Computed properties of PdGeSe (Pca21)

This crystal was modelled from PdGeS (Pca21; itself a constructed crystal) by replacing S by Se.

How was it computed?
VASP relaxed the cell in r2SCAN, with PBE PAW potentials (Ge_d, Se, Pd), a 500 eV cutoff, Gaussian smearing of 0.02 eV. A copy was also relaxed with PBEsol (VASP) and the machine-learned potential PET-OMat-S.

Computing times, on virtual CPUs of a shared Intel Xeon server
Method | k-points | One run
r2SCAN (VASP) | 4×4×4 | not given
r2SCAN (GPAW) | 4×4×4 | 10 min on 8 CPUs
PBEsol (VASP) | 4×4×4 | not given
mBJ (VASP) | 4×4×4 | not given
TASK (GPAW) | 4×4×4 | 5.5 min on 8 CPUs
SCAN0 (VASP) | 2×2×2 | not given
HSE06 (VASP) | 2×2×2 | not given
PET-OMat-S | n/a | under 1 s on 1 CPU
One run is the wall time to compute the 12-atom cell from scratch, at fixed geometry with those k-points, plus any analysis of its bands, orbitals and charges, which differs between methods.

Where are the atoms?
data_PdGeSe
_symmetry_space_group_name_H-M 'Pca21'
_symmetry_Int_Tables_number 29
_cell_length_a 6.067
_cell_length_b 6.141
_cell_length_c 6.036
_cell_angle_alpha 90
_cell_angle_beta 90
_cell_angle_gamma 90
loop_
_atom_site_label
_atom_site_fract_x
_atom_site_fract_y
_atom_site_fract_z
Se1 0.6182 0.1379 0.1154
Ge1 0.1148 0.3736 0.3845
Pd1 0.0098 0.2592 0.0027

What does the calculation predict?
Formation energy (eV/atom): r2SCAN gives −0.445, PBEsol gives −0.465, PET-OMat-S gives −0.408
Volume per atom (Å³): r2SCAN gives 18.74, PBEsol gives 18.24, PET-OMat-S gives 19.18
Bulk modulus (GPa): PET-OMat-S gives 95

It has no band gap in r2SCAN.

What is known of its stability?
At 0 K, PET-OMat-S finds no imaginary vibration at the zone centre.